Relaxed structures: F-43m ZnSe(110) on I-42d CuAlSe2(110)

2 cells of ZnSe(110) on 1 of CuAlSe2(110), with [1-1-2] along [1-11]; the film is strained by −1.2% and −2.5% in the plane and +1.6% along its normal. The learned potential PET-MAD placed the film on the substrate, for up to three pairs of terminations. DFT then relaxed up to 6 Å on each side of the interface, with the rest of the substrate held and the rest of the film rigid, and the same atoms of each slab alone.

The interface (12 Al, 12 Cu, 44 Se and 20 Zn atoms), relaxed in r2SCAN+rVV10:
88
Lattice="6.7721 0 0 -2.1821 6.4109 0 0 0 56" pbc="T T F"
Se 3.432 2.434 6.777
Se -1.087 5.699 7.172
Al 3.074 0.429 7.817
Cu 5.287 3.404 7.784
Cu 2.54 2.913 8.92
Se 2.338 5.476 9.11
Al 4.545 6.397 9.124
Se 0.108 2.388 9.18
Cu 1.213 6.386 11.033
Se 3.455 2.398 11.114
Al -1.056 3.22 11.09
Se -1.074 5.612 11.105
Cu 0 0 13.069
Se 0.033 2.411 13.061
Al 2.295 3.205 13.069
Se 2.319 5.603 13.077
Al 3.386 0 15.04
Se 3.41 2.398 15.032
Cu -1.091 3.205 15.04
Se -1.058 5.616 15.048
Al 0 0 17.011
Se 0.023 2.398 17.019
Cu 2.295 3.205 17.011
Se 2.328 5.616 17.003
Cu 3.386 0 18.982
Se 3.419 2.411 18.99
Al -1.091 3.205 18.982
Se -1.068 5.603 18.974
Se 0.033 2.411 20.945
Cu 0 0 20.953
Al 2.295 3.205 20.953
Se 2.319 5.603 20.961
Al 3.386 0 22.924
Se 3.41 2.398 22.916
Cu -1.091 3.205 22.924
Se -1.058 5.616 22.933
Se 0.022 2.396 24.91
Cu 2.3 3.191 24.907
Se 2.331 5.605 24.869
Al 4.582 6.409 24.885
Se -1.062 5.605 26.829
Cu 1.214 6.385 26.849
Se 3.411 2.391 26.89
Al 5.656 3.217 26.853
Se 0.047 2.381 28.806
Al 2.309 3.277 28.832
Se 2.306 5.619 28.816
Cu 4.563 6.352 28.803
Se 3.387 2.39 30.8
Zn -1.086 3.274 30.847
Se -1.115 5.653 30.79
Zn 1.177 6.317 30.83
Se -0.005 2.395 32.83
Zn -2.153 6.374 32.834
Zn 2.27 3.215 32.857
Se 2.314 5.625 32.855
Se 3.389 2.407 34.851
Zn 5.681 3.194 34.867
Se -1.085 5.61 34.871
Zn 1.199 6.397 34.874
Se 0.002 2.406 36.885
Zn 2.291 3.192 36.886
Se 2.297 5.612 36.885
Zn 4.586 6.397 36.886
Se 3.388 2.406 38.913
Zn 5.677 3.192 38.913
Se -1.089 5.612 38.913
Zn 1.2 6.397 38.913
Se 0.002 2.406 40.94
Zn 2.291 3.192 40.941
Se 2.297 5.612 40.94
Zn 4.586 6.397 40.941
Se 3.388 2.406 42.968
Zn 5.677 3.192 42.969
Se -1.089 5.612 42.968
Zn 1.2 6.397 42.969
Se -0.014 2.42 45.015
Zn 2.281 3.203 44.964
Se 2.281 5.626 45.015
Zn 4.576 6.408 44.964
Se 3.391 2.406 46.985
Se -1.086 5.612 46.985
Zn -1.08 3.184 47.106
Zn 1.215 6.39 47.106
Zn 6.428 0.23 48.574
Zn 1.95 3.435 48.574
Se -0.115 2.49 49.223
Se 2.18 5.696 49.223

The strained slab of F-43m ZnSe(110) alone (20 Se and 20 Zn atoms), relaxed in r2SCAN+rVV10:
40
Lattice="6.7721 0 0 -2.1821 6.4109 0 0 0 32" pbc="T T F"
Se 3.275 2.494 6.702
Se -1.203 5.698 6.704
Zn 3.042 0.235 7.352
Zn 5.339 3.438 7.351
Zn 2.306 3.184 8.818
Zn -2.17 6.388 8.821
Se 0.006 2.405 8.941
Se 2.301 5.613 8.941
Se 3.369 2.42 10.912
Se -1.106 5.625 10.914
Zn 5.666 3.201 10.961
Zn 1.188 6.407 10.961
Se 0.002 2.406 12.96
Zn 2.291 3.192 12.96
Se 2.297 5.612 12.96
Zn 4.586 6.397 12.96
Se 3.388 2.406 14.987
Zn 5.677 3.192 14.988
Se -1.089 5.612 14.987
Zn 1.2 6.397 14.988
Se 0.002 2.406 17.015
Zn 2.291 3.192 17.015
Se 2.297 5.612 17.015
Zn 4.586 6.397 17.015
Se 3.388 2.406 19.043
Zn 5.677 3.192 19.043
Se -1.089 5.612 19.043
Zn 1.2 6.397 19.043
Zn 2.281 3.203 21.039
Zn 4.576 6.408 21.039
Se -0.014 2.42 21.089
Se 2.281 5.626 21.089
Se 3.391 2.406 23.06
Se -1.086 5.612 23.06
Zn -1.08 3.184 23.181
Zn 1.215 6.39 23.181
Zn 6.428 0.23 24.649
Zn 1.95 3.435 24.649
Se -0.115 2.49 25.298
Se 2.18 5.696 25.298
